Relaxed structures from a DFT study of the reaction Hf(NMe2)4 → Hf(NMe2)3* + NMe2* (dissociative adsorption) on bare Mo(110)

They can include metastable forms and reference structures, such as a clean host or a free molecule. Learned potentials proposed many of the starting structures, and made any amorphous part.

A slab (C8H24HfMo64N4), relaxed in r2SCAN+rVV10 with the first 32 atoms held:
101
Lattice="10.8912 0 0 -3.6304 10.2683 0 0 0 25" pbc="T T F"
Mo 0.908 1.284 6
Mo 3.63 1.284 6
Mo 6.353 1.284 6
Mo 9.076 1.284 6
Mo 0 3.851 6
Mo 2.723 3.851 6
Mo 5.446 3.851 6
Mo 8.168 3.851 6
Mo -0.908 6.418 6
Mo 1.815 6.418 6
Mo 4.538 6.418 6
Mo 7.261 6.418 6
Mo -1.815 8.985 6
Mo 0.908 8.985 6
Mo 3.63 8.985 6
Mo 6.353 8.985 6
Mo 0 0 8.223
Mo 2.723 0 8.223
Mo 5.446 0 8.223
Mo 8.168 0 8.223
Mo -0.908 2.567 8.223
Mo 1.815 2.567 8.223
Mo 4.538 2.567 8.223
Mo 7.261 2.567 8.223
Mo -1.815 5.134 8.223
Mo 0.908 5.134 8.223
Mo 3.63 5.134 8.223
Mo 6.353 5.134 8.223
Mo -2.723 7.701 8.223
Mo 0 7.701 8.223
Mo 2.723 7.701 8.223
Mo 5.446 7.701 8.223
Mo 0.91 1.281 10.444
Mo 6.354 1.285 10.45
Mo 2.718 3.853 10.443
Mo 8.144 3.868 10.449
Mo -0.908 6.416 10.45
Mo 6.349 8.989 10.443
Mo 3.628 1.285 10.453
Mo 9.06 1.299 10.464
Mo 5.462 3.837 10.461
Mo -0.02 3.86 10.464
Mo 1.82 6.415 10.454
Mo 4.557 6.404 10.463
Mo 7.279 6.407 10.461
Mo -1.817 8.986 10.453
Mo 0.904 8.987 10.458
Mo 3.635 8.981 10.454
Mo 4.513 2.54 12.55
Mo 9.969 2.578 12.544
Mo -2.706 7.733 12.55
Mo 0.02 0.014 12.572
Mo 2.708 0.01 12.592
Mo 1.809 2.544 12.572
Mo 0.927 5.127 12.572
Mo 3.597 5.136 12.579
Mo 0.018 7.711 12.572
Mo 2.705 7.713 12.585
Mo 5.433 7.732 12.579
Mo 1.811 10.248 12.571
Mo 4.552 10.253 12.573
Mo 6.368 5.124 12.723
Mo 7.231 2.541 12.755
Mo -1.801 5.17 12.756
H 3.714 5.562 14.804
H 5.07 7.482 14.798
N 5.842 5.499 14.928
H 8.279 0.218 15.035
N 7.334 2.129 15.04
H 0.738 4.943 15.044
N -1.378 5.205 15.041
H 4.415 3.934 15.103
H 6.84 7.367 15.091
H 9.386 1.589 15.216
H -0.192 3.446 15.216
H 5.913 0.58 15.332
H 5.222 2.197 15.302
Hf 7.597 4.254 15.259
C 4.531 4.993 15.326
C 5.882 6.904 15.318
H -0.388 7.06 15.336
H -2.143 7.174 15.308
C 8.394 1.226 15.492
C -0.178 4.502 15.496
C 6.088 1.624 15.636
C -1.315 6.547 15.64
H 4.327 5.153 16.393
H 5.666 7.05 16.386
H 8.348 1.072 16.58
H -0.053 4.592 16.585
H 6.137 1.665 16.734
H -1.335 6.484 16.738
H 9.094 3.178 17.224
N 7.374 4.413 17.311
H 5.73 5.598 17.851
C 8.43 3.655 17.956
C 6.531 5.021 18.309
H 8.033 2.848 18.592
H 9.068 4.29 18.591
H 6.066 4.267 18.964
H 7.1 5.701 18.963

A slab (C8H24HfMo64N4), relaxed in r2SCAN+rVV10 with the first 32 atoms held:
101
Lattice="10.8912 0 0 -3.6304 10.2683 0 0 0 25" pbc="T T F"
Mo 0.908 1.284 6
Mo 3.63 1.284 6
Mo 6.353 1.284 6
Mo 9.076 1.284 6
Mo 0 3.851 6
Mo 2.723 3.851 6
Mo 5.446 3.851 6
Mo 8.168 3.851 6
Mo -0.908 6.418 6
Mo 1.815 6.418 6
Mo 4.538 6.418 6
Mo 7.261 6.418 6
Mo -1.815 8.985 6
Mo 0.908 8.985 6
Mo 3.63 8.985 6
Mo 6.353 8.985 6
Mo 0 0 8.223
Mo 2.723 0 8.223
Mo 5.446 0 8.223
Mo 8.168 0 8.223
Mo -0.908 2.567 8.223
Mo 1.815 2.567 8.223
Mo 4.538 2.567 8.223
Mo 7.261 2.567 8.223
Mo -1.815 5.134 8.223
Mo 0.908 5.134 8.223
Mo 3.63 5.134 8.223
Mo 6.353 5.134 8.223
Mo -2.723 7.701 8.223
Mo 0 7.701 8.223
Mo 2.723 7.701 8.223
Mo 5.446 7.701 8.223
Mo 0.909 1.285 10.448
Mo 8.172 3.848 10.445
Mo -0.91 6.42 10.443
Mo 0.912 8.98 10.442
Mo 3.614 1.295 10.463
Mo 6.335 1.296 10.461
Mo 9.072 1.285 10.451
Mo 0.02 3.842 10.463
Mo 2.746 3.833 10.453
Mo 5.429 3.865 10.463
Mo 1.831 6.402 10.464
Mo 4.536 6.418 10.45
Mo 7.264 6.415 10.454
Mo -1.814 8.984 10.453
Mo 3.625 8.988 10.452
Mo 6.356 8.984 10.458
Mo 0.915 5.124 12.546
Mo -0.927 10.241 12.547
Mo 7.301 2.566 12.577
Mo 9.961 2.571 12.566
Mo -1.809 5.151 12.579
Mo 6.382 5.151 12.553
Mo -2.708 7.689 12.59
Mo -0.022 7.687 12.569
Mo 2.707 7.715 12.575
Mo 5.45 7.72 12.568
Mo 1.833 10.239 12.581
Mo 4.553 10.261 12.584
Mo 7.245 10.264 12.574
Mo 4.535 2.571 12.721
Mo 3.659 5.156 12.747
Mo 1.798 2.542 12.762
H 5.824 0.214 14.743
N 5.027 2.185 14.935
H 7.156 2.175 14.971
N 1.385 2.545 15.032
H 2.696 7.511 14.972
H 4.048 0.298 15.07
N 3.602 5.584 15.063
H 6.412 3.769 15.232
H 0.386 4.411 15.236
H 5.726 5.544 15.226
H 1.561 6.168 15.221
H 5.019 7.155 15.217
H 2.021 0.533 15.323
H 0.274 0.755 15.274
C 5.007 0.77 15.286
H -0.68 3.014 15.264
Hf 3.307 3.465 15.267
C 6.297 2.708 15.442
C 2.56 6.525 15.473
C 1.216 1.209 15.621
C 0.312 3.378 15.587
C 4.871 6.122 15.575
H 5.258 0.602 16.343
H 6.392 2.545 16.526
H 2.607 6.741 16.55
H 1.179 1.266 16.717
H 0.341 3.364 16.686
H 4.885 6.143 16.674
H 3.452 1.272 17.351
N 3.39 3.385 17.35
H 3.253 5.424 17.856
C 3.491 2.115 18.042
C 3.351 4.449 18.329
H 4.431 2.034 18.613
H 2.668 1.98 18.762
H 4.263 4.466 18.948
H 2.501 4.329 19.02

A slab (C8H24HfMo64N4), relaxed in r2SCAN+rVV10 with the first 32 atoms held:
101
Lattice="10.8912 0 0 -3.6304 10.2683 0 0 0 25" pbc="T T F"
Mo 0.908 1.284 6
Mo 3.63 1.284 6
Mo 6.353 1.284 6
Mo 9.076 1.284 6
Mo 0 3.851 6
Mo 2.723 3.851 6
Mo 5.446 3.851 6
Mo 8.168 3.851 6
Mo -0.908 6.418 6
Mo 1.815 6.418 6
Mo 4.538 6.418 6
Mo 7.261 6.418 6
Mo -1.815 8.985 6
Mo 0.908 8.985 6
Mo 3.63 8.985 6
Mo 6.353 8.985 6
Mo 0 0 8.223
Mo 2.723 0 8.223
Mo 5.446 0 8.223
Mo 8.168 0 8.223
Mo -0.908 2.567 8.223
Mo 1.815 2.567 8.223
Mo 4.538 2.567 8.223
Mo 7.261 2.567 8.223
Mo -1.815 5.134 8.223
Mo 0.908 5.134 8.223
Mo 3.63 5.134 8.223
Mo 6.353 5.134 8.223
Mo -2.723 7.701 8.223
Mo 0 7.701 8.223
Mo 2.723 7.701 8.223
Mo 5.446 7.701 8.223
Mo 0.908 1.286 10.45
Mo 2.748 3.834 10.45
Mo 8.173 3.848 10.443
Mo -0.91 6.419 10.444
Mo 4.537 6.416 10.45
Mo 0.911 8.981 10.443
Mo 3.612 1.294 10.462
Mo 6.334 1.296 10.463
Mo 9.072 1.287 10.453
Mo 0.02 3.841 10.464
Mo 5.43 3.864 10.461
Mo 1.831 6.402 10.464
Mo 7.263 6.417 10.454
Mo -1.814 8.984 10.453
Mo 3.626 8.988 10.453
Mo 6.356 8.983 10.457
Mo 0.92 5.122 12.545
Mo -0.924 10.237 12.55
Mo 7.295 2.565 12.579
Mo 9.963 2.573 12.573
Mo -1.809 5.155 12.573
Mo 6.376 5.16 12.55
Mo -2.708 7.69 12.592
Mo -0.02 7.686 12.571
Mo 2.71 7.716 12.572
Mo 5.447 7.721 12.572
Mo 1.828 10.237 12.58
Mo 4.554 10.256 12.585
Mo 7.242 10.258 12.571
Mo 4.523 2.58 12.723
Mo 1.8 2.53 12.757
Mo 3.66 5.158 12.757
H 5.842 0.237 14.791
H 7.186 2.167 14.797
N 5.057 2.213 14.927
N 1.38 2.486 15.044
H -0.738 2.719 15.05
N 3.539 5.571 15.044
H 2.552 7.463 15.034
H 4.072 0.338 15.096
H 6.472 3.789 15.099
H 0.171 4.23 15.217
H 1.478 6.07 15.219
H 2.164 0.523 15.305
H 0.409 0.621 15.332
C 5.029 0.808 15.318
C 6.365 2.729 15.32
Hf 3.294 3.445 15.26
H 5.651 5.532 15.315
H 4.939 7.14 15.334
C 0.171 3.175 15.499
C 2.463 6.454 15.494
C 1.33 1.142 15.638
C 4.776 6.095 15.643
H 5.252 0.663 16.384
H 6.575 2.57 16.387
H 0.048 3.085 16.588
H 2.506 6.611 16.582
H 1.349 1.2 16.736
H 4.723 6.06 16.741
H 1.789 4.492 17.223
N 3.527 3.282 17.31
H 5.188 2.123 17.847
C 2.461 4.026 17.956
C 4.379 2.687 18.307
H 1.832 3.384 18.593
H 2.848 4.841 18.588
H 3.822 1.997 18.961
H 4.834 3.447 18.962

A slab (C8H24HfMo64N4), relaxed in r2SCAN+rVV10 with the first 32 atoms held:
101
Lattice="10.8912 0 0 -3.6304 10.2683 0 0 0 25" pbc="T T F"
Mo 0.908 1.284 6
Mo 3.63 1.284 6
Mo 6.353 1.284 6
Mo 9.076 1.284 6
Mo 0 3.851 6
Mo 2.723 3.851 6
Mo 5.446 3.851 6
Mo 8.168 3.851 6
Mo -0.908 6.418 6
Mo 1.815 6.418 6
Mo 4.538 6.418 6
Mo 7.261 6.418 6
Mo -1.815 8.985 6
Mo 0.908 8.985 6
Mo 3.63 8.985 6
Mo 6.353 8.985 6
Mo 0 0 8.223
Mo 2.723 0 8.223
Mo 5.446 0 8.223
Mo 8.168 0 8.223
Mo -0.908 2.567 8.223
Mo 1.815 2.567 8.223
Mo 4.538 2.567 8.223
Mo 7.261 2.567 8.223
Mo -1.815 5.134 8.223
Mo 0.908 5.134 8.223
Mo 3.63 5.134 8.223
Mo 6.353 5.134 8.223
Mo -2.723 7.701 8.223
Mo 0 7.701 8.223
Mo 2.723 7.701 8.223
Mo 5.446 7.701 8.223
Mo 3.655 1.266 10.449
Mo 9.081 1.281 10.443
Mo 5.444 3.849 10.45
Mo -0.002 3.852 10.445
Mo 1.819 6.413 10.443
Mo -1.815 8.986 10.45
Mo 0.928 1.273 10.464
Mo 6.338 1.297 10.462
Mo 2.739 3.835 10.464
Mo 8.171 3.85 10.454
Mo -0.905 6.416 10.454
Mo 4.534 6.42 10.454
Mo 7.264 6.415 10.457
Mo 0.89 8.995 10.462
Mo 3.612 8.998 10.463
Mo 6.349 8.988 10.453
Mo 1.829 2.556 12.545
Mo 7.285 2.593 12.55
Mo -0.017 7.67 12.55
Mo 10.872 0.007 12.573
Mo -0.9 2.589 12.572
Mo -1.801 5.124 12.592
Mo 0.889 5.119 12.572
Mo 3.617 5.149 12.573
Mo 6.357 5.154 12.572
Mo 2.736 7.669 12.578
Mo 5.463 7.689 12.585
Mo 8.151 7.692 12.572
Mo 4.572 10.266 12.579
Mo 5.431 0.011 12.723
Mo 4.568 2.591 12.757
Mo -0.921 10.233 12.759
H 3.101 7.917 14.793
H 4.465 9.836 14.792
N 2.337 9.904 14.928
N 4.465 3.001 15.043
H 3.517 4.91 15.043
N -1.337 10.195 15.045
H 0.179 0.195 15.053
H 7.399 1.198 15.095
H 1.334 8.039 15.104
H 1.113 1.689 15.225
H 2.413 3.538 15.22
C 7.281 0.139 15.317
Hf 4.211 0.877 15.262
H 6.578 2.934 15.304
H 5.887 4.552 15.332
H -0.579 8.222 15.302
H -2.333 8.344 15.341
C 2.296 8.499 15.321
C 1.096 0.633 15.504
C 3.405 3.902 15.498
C 5.712 3.508 15.638
C -1.403 8.852 15.64
H 2.523 8.355 16.386
H 3.863 10.246 16.383
H 0.974 0.542 16.593
H 3.45 4.052 16.586
H 5.663 3.469 16.736
H -1.376 8.911 16.739
H 2.716 1.944 17.235
N 4.443 0.717 17.313
H 2.467 9.812 17.844
C 3.388 1.471 17.964
C 5.296 0.117 18.306
H 2.757 0.834 18.604
H 3.785 2.281 18.596
H 5.761 0.876 18.956
H 1.106 9.703 18.966

A slab (C8H24HfMo64N4), relaxed in r2SCAN+rVV10 with the first 32 atoms held:
101
Lattice="10.8912 0 0 -3.6304 10.2683 0 0 0 25" pbc="T T F"
Mo 0.908 1.284 6
Mo 3.63 1.284 6
Mo 6.353 1.284 6
Mo 9.076 1.284 6
Mo 0 3.851 6
Mo 2.723 3.851 6
Mo 5.446 3.851 6
Mo 8.168 3.851 6
Mo -0.908 6.418 6
Mo 1.815 6.418 6
Mo 4.538 6.418 6
Mo 7.261 6.418 6
Mo -1.815 8.985 6
Mo 0.908 8.985 6
Mo 3.63 8.985 6
Mo 6.353 8.985 6
Mo 0 0 8.223
Mo 2.723 0 8.223
Mo 5.446 0 8.223
Mo 8.168 0 8.223
Mo -0.908 2.567 8.223
Mo 1.815 2.567 8.223
Mo 4.538 2.567 8.223
Mo 7.261 2.567 8.223
Mo -1.815 5.134 8.223
Mo 0.908 5.134 8.223
Mo 3.63 5.134 8.223
Mo 6.353 5.134 8.223
Mo -2.723 7.701 8.223
Mo 0 7.701 8.223
Mo 2.723 7.701 8.223
Mo 5.446 7.701 8.223
Mo 0.893 1.279 10.444
Mo 1.814 6.422 10.447
Mo 7.261 6.421 10.448
Mo -1.813 8.984 10.448
Mo 0.894 8.973 10.42
Mo 3.629 8.982 10.45
Mo 3.622 1.298 10.474
Mo 6.362 1.291 10.454
Mo 9.058 1.303 10.463
Mo 0.009 3.842 10.453
Mo 2.736 3.837 10.466
Mo 5.468 3.83 10.459
Mo 8.166 3.852 10.45
Mo -0.916 6.41 10.452
Mo 4.541 6.411 10.451
Mo 6.34 8.99 10.462
Mo 3.639 5.146 12.541
Mo 0.017 0.005 12.568
Mo -0.856 2.568 12.563
Mo 6.352 5.146 12.578
Mo -1.806 5.165 12.561
Mo 0.892 5.156 12.57
Mo 0.017 7.716 12.584
Mo 2.694 7.716 12.569
Mo 5.483 7.66 12.582
Mo 8.165 7.696 12.59
Mo -0.909 10.245 12.565
Mo 1.82 10.259 12.593
Mo 4.525 2.471 12.75
Mo 1.834 2.632 12.659
Mo 7.235 2.63 12.722
Mo 4.551 10.207 12.695
N 3.055 2.645 14.462
H 3.436 4.743 14.768
H 2.835 0.558 14.873
N 4.709 9.847 14.939
Hf 6.575 0.827 15.039
N 7.43 2.783 15.036
H 9.551 2.844 14.985
H 5.165 7.761 15.029
H 3.418 8.159 15.084
H 9.927 0.949 15.245
C 2.985 3.867 15.271
H 6.196 4.508 15.323
C 2.777 1.533 15.379
H 8.772 4.384 15.362
C 4.413 8.49 15.407
H 6.747 9.516 15.393
C 8.706 3.297 15.518
H 1.953 4.138 15.529
H 5.396 2.979 15.611
C 5.953 10.25 15.607
C 6.359 3.5 15.739
H 1.773 1.629 15.816
H 0.878 8.751 15.792
H 3.519 1.489 16.19
H 3.547 3.748 16.212
H 4.446 8.434 16.506
H 8.845 3.095 16.593
H 9.457 0.027 16.7
N 5.592 0.052 16.662
H 6.576 3.593 16.813
C 1.062 9.193 16.774
H 0.088 9.493 17.195
H 1.474 8.412 17.432
C 5.842 0.666 17.948
H 6.566 1.488 17.862
H 4.925 1.085 18.395
H 2.628 10.216 18.671

A slab (C8H24HfMo64N4), relaxed in r2SCAN+rVV10 with the first 32 atoms held:
101
Lattice="10.8912 0 0 -3.6304 10.2683 0 0 0 25" pbc="T T F"
Mo 0.908 1.284 6
Mo 3.63 1.284 6
Mo 6.353 1.284 6
Mo 9.076 1.284 6
Mo 0 3.851 6
Mo 2.723 3.851 6
Mo 5.446 3.851 6
Mo 8.168 3.851 6
Mo -0.908 6.418 6
Mo 1.815 6.418 6
Mo 4.538 6.418 6
Mo 7.261 6.418 6
Mo -1.815 8.985 6
Mo 0.908 8.985 6
Mo 3.63 8.985 6
Mo 6.353 8.985 6
Mo 0 0 8.223
Mo 2.723 0 8.223
Mo 5.446 0 8.223
Mo 8.168 0 8.223
Mo -0.908 2.567 8.223
Mo 1.815 2.567 8.223
Mo 4.538 2.567 8.223
Mo 7.261 2.567 8.223
Mo -1.815 5.134 8.223
Mo 0.908 5.134 8.223
Mo 3.63 5.134 8.223
Mo 6.353 5.134 8.223
Mo -2.723 7.701 8.223
Mo 0 7.701 8.223
Mo 2.723 7.701 8.223
Mo 5.446 7.701 8.223
Mo -0.005 3.851 10.447
Mo 8.175 3.866 10.419
Mo 4.538 6.433 10.443
Mo 7.262 6.415 10.448
Mo -1.818 8.983 10.447
Mo 0.906 8.986 10.45
Mo 0.913 1.283 10.452
Mo 3.657 1.268 10.459
Mo 6.349 1.272 10.454
Mo 9.078 1.286 10.451
Mo 2.74 3.842 10.466
Mo 5.429 3.854 10.474
Mo -0.904 6.428 10.452
Mo 1.826 6.412 10.454
Mo 3.606 8.995 10.463
Mo 6.344 8.995 10.463
Mo 1.807 2.555 12.54
Mo 7.271 2.569 12.593
Mo 9.958 2.588 12.572
Mo 0.88 5.141 12.57
Mo 6.377 5.145 12.565
Mo 9.068 5.112 12.585
Mo -2.718 7.706 12.591
Mo -0.026 7.682 12.561
Mo 2.738 7.652 12.563
Mo 5.448 7.684 12.568
Mo -3.578 10.247 12.581
Mo -0.919 10.264 12.577
Mo 5.379 0.003 12.723
Mo 8.23 0.008 12.696
Mo 4.625 2.612 12.75
Mo 3.576 5.094 12.658
N 3.969 3.937 14.462
H 2.115 2.882 14.764
H 5.861 4.841 14.883
N 4.989 10.251 14.941
H 10.737 0.262 15.029
Hf 6.855 1.231 15.038
H 2.314 8.019 14.994
N 1.664 10.039 15.035
H 9.771 1.769 15.095
H 4.228 8.298 15.249
H 3.256 0.359 15.32
C 2.791 3.597 15.269
C 9.797 0.719 15.411
C 4.92 4.573 15.384
H 0.601 8.241 15.366
H 5.982 8.44 15.389
H 2.194 4.483 15.524
C 1.604 8.667 15.522
H 4.43 1.626 15.6
C 5.027 8.944 15.608
C 4.261 0.545 15.734
H 4.491 5.488 15.814
H 8.277 4.045 15.859
H 3.087 3.108 16.21
H 5.2 3.89 16.199
H 9.862 0.701 16.51
H 1.838 8.608 16.598
N 7.249 2.41 16.664
H 4.947 9.048 16.702
H 4.247 0.316 16.809
C 7.95 3.663 16.829
H 7.31 4.428 17.297
H 8.837 3.546 17.471
H 6.314 0.895 17.794
C 6.781 1.882 17.927
H 6.03 2.533 18.403
H 7.604 1.749 18.646

A slab (C8H24HfMo64N4), relaxed in r2SCAN+rVV10 with the first 32 atoms held:
101
Lattice="10.8912 0 0 -3.6304 10.2683 0 0 0 25" pbc="T T F"
Mo 0.908 1.284 6
Mo 3.63 1.284 6
Mo 6.353 1.284 6
Mo 9.076 1.284 6
Mo 0 3.851 6
Mo 2.723 3.851 6
Mo 5.446 3.851 6
Mo 8.168 3.851 6
Mo -0.908 6.418 6
Mo 1.815 6.418 6
Mo 4.538 6.418 6
Mo 7.261 6.418 6
Mo -1.815 8.985 6
Mo 0.908 8.985 6
Mo 3.63 8.985 6
Mo 6.353 8.985 6
Mo 0 0 8.223
Mo 2.723 0 8.223
Mo 5.446 0 8.223
Mo 8.168 0 8.223
Mo -0.908 2.567 8.223
Mo 1.815 2.567 8.223
Mo 4.538 2.567 8.223
Mo 7.261 2.567 8.223
Mo -1.815 5.134 8.223
Mo 0.908 5.134 8.223
Mo 3.63 5.134 8.223
Mo 6.353 5.134 8.223
Mo -2.723 7.701 8.223
Mo 0 7.701 8.223
Mo 2.723 7.701 8.223
Mo 5.446 7.701 8.223
Mo 3.632 1.3 10.419
Mo 8.189 3.851 10.445
Mo 4.536 6.418 10.442
Mo -1.842 8.983 10.449
Mo 3.632 8.988 10.437
Mo 0.908 1.292 10.451
Mo 6.342 1.295 10.459
Mo 9.082 1.288 10.463
Mo 2.731 3.84 10.458
Mo 5.464 3.849 10.468
Mo 0.001 3.852 10.452
Mo -0.919 6.434 10.463
Mo 1.816 6.414 10.454
Mo 7.258 6.414 10.454
Mo 0.907 8.979 10.459
Mo 6.371 8.967 10.45
Mo 2.726 0.045 12.582
Mo 1.86 2.559 12.588
Mo 9.93 2.604 12.598
Mo -1.795 5.118 12.569
Mo 0.92 5.144 12.575
Mo 3.62 5.146 12.586
Mo 6.354 5.151 12.55
Mo -0.002 7.74 12.599
Mo 2.738 7.677 12.583
Mo 5.431 7.697 12.556
Mo 1.823 10.231 12.569
Mo 4.518 10.251 12.551
Mo 10.866 0.022 12.691
Mo 7.226 2.53 12.682
Mo 4.544 2.582 12.681
Mo -2.695 7.682 12.739
N 5.879 2.464 14.43
H 6.07 0.334 14.682
H 5.8 4.555 14.831
N 10.647 0.346 14.911
H 9.788 2.301 14.897
H 0.692 2.25 15.043
N -2.37 7.534 15.069
Hf -1.962 9.627 15.056
H -0.79 6.097 15.214
H 8.572 0.181 15.28
C 5.879 1.257 15.263
C -0.233 1.743 15.333
H -0.246 7.765 15.273
H 5.817 8.917 15.309
C 5.841 3.594 15.364
H 6.497 7.002 15.373
C -1.068 7.091 15.598
C 5.886 9.967 15.583
H 7.661 5.728 15.721
H 4.934 1.13 15.797
C 7.481 6.806 15.799
H 6.701 1.292 15.994
H 4.945 3.56 16
H 6.73 3.588 16.012
H 2.889 2.215 16.074
H -0.343 1.837 16.424
N 2.348 0.306 16.749
H -1.067 7.058 16.696
H 5.968 10.059 16.678
H 7.476 7.074 16.867
C 2.752 1.669 17.011
H 3.699 1.715 17.572
H 2 2.204 17.612
H -1.852 8.828 17.789
C -1.429 9.824 17.98
H -0.469 9.672 18.496
H 1.523 0.06 18.686

A slab (C8H24HfMo64N4), relaxed in r2SCAN+rVV10 with the first 32 atoms held:
101
Lattice="10.8912 0 0 -3.6304 10.2683 0 0 0 25" pbc="T T F"
Mo 0.908 1.284 6
Mo 3.63 1.284 6
Mo 6.353 1.284 6
Mo 9.076 1.284 6
Mo 0 3.851 6
Mo 2.723 3.851 6
Mo 5.446 3.851 6
Mo 8.168 3.851 6
Mo -0.908 6.418 6
Mo 1.815 6.418 6
Mo 4.538 6.418 6
Mo 7.261 6.418 6
Mo -1.815 8.985 6
Mo 0.908 8.985 6
Mo 3.63 8.985 6
Mo 6.353 8.985 6
Mo 0 0 8.223
Mo 2.723 0 8.223
Mo 5.446 0 8.223
Mo 8.168 0 8.223
Mo -0.908 2.567 8.223
Mo 1.815 2.567 8.223
Mo 4.538 2.567 8.223
Mo 7.261 2.567 8.223
Mo -1.815 5.134 8.223
Mo 0.908 5.134 8.223
Mo 3.63 5.134 8.223
Mo 6.353 5.134 8.223
Mo -2.723 7.701 8.223
Mo 0 7.701 8.223
Mo 2.723 7.701 8.223
Mo 5.446 7.701 8.223
Mo 0.886 1.283 10.449
Mo 5.438 3.824 10.409
Mo 8.167 3.847 10.442
Mo -0.902 6.419 10.437
Mo 1.816 6.419 10.437
Mo 7.268 6.427 10.448
Mo -1.808 8.994 10.441
Mo 0.914 8.981 10.443
Mo 3.617 1.29 10.468
Mo 6.347 1.29 10.458
Mo 9.074 1.288 10.458
Mo 2.729 3.84 10.46
Mo -0.017 3.857 10.468
Mo 4.538 6.417 10.451
Mo 3.658 8.971 10.476
Mo 6.348 8.988 10.452
Mo 6.332 5.067 12.53
Mo -2.72 7.707 12.538
Mo -0.915 10.226 12.547
Mo 8.166 0.018 12.586
Mo 10.874 0.016 12.584
Mo -0.884 2.576 12.582
Mo 7.238 2.561 12.602
Mo 0.914 5.157 12.555
Mo 3.616 5.17 12.559
Mo 0.023 7.698 12.576
Mo 2.734 7.72 12.575
Mo 1.826 10.267 12.586
Mo 4.514 2.533 12.682
Mo 1.825 2.6 12.668
Mo -1.798 5.185 12.784
Mo 5.513 7.704 12.816
N 3.138 2.591 14.422
H 2.941 4.704 14.687
H 3.189 0.483 14.79
N -1.749 5.318 15.017
Hf 7.014 5.909 14.982
N 5.733 7.699 15.084
C 3.114 1.439 15.333
H 8.719 3.258 15.295
C 3.075 3.78 15.279
H -1.061 7.308 15.254
H 7.286 9.129 15.264
H 4.048 6.467 15.442
H -0.465 3.696 15.483
H 0.19 6.073 15.472
H 5.657 9.782 15.525
H 3.724 8.204 15.567
C 9.394 4.027 15.676
C -0.871 6.307 15.655
C 6.303 8.908 15.695
H 6.12 2.738 15.773
C 4.462 7.417 15.778
H 2.186 1.428 15.919
H 2.195 3.743 15.937
H 3.977 3.893 15.888
H 3.969 1.459 16.022
N 6.444 4.666 16.498
C 6.265 3.256 16.727
H -1.028 6.322 16.746
H 9.252 4.107 16.764
H 6.415 8.781 16.784
H 4.611 7.373 16.867
H 7.14 2.809 17.225
H 5.395 3.051 17.37
H 6.829 6.464 17.541
C 6.587 5.403 17.738
H 5.665 5.405 18.338
H 7.399 5.007 18.369
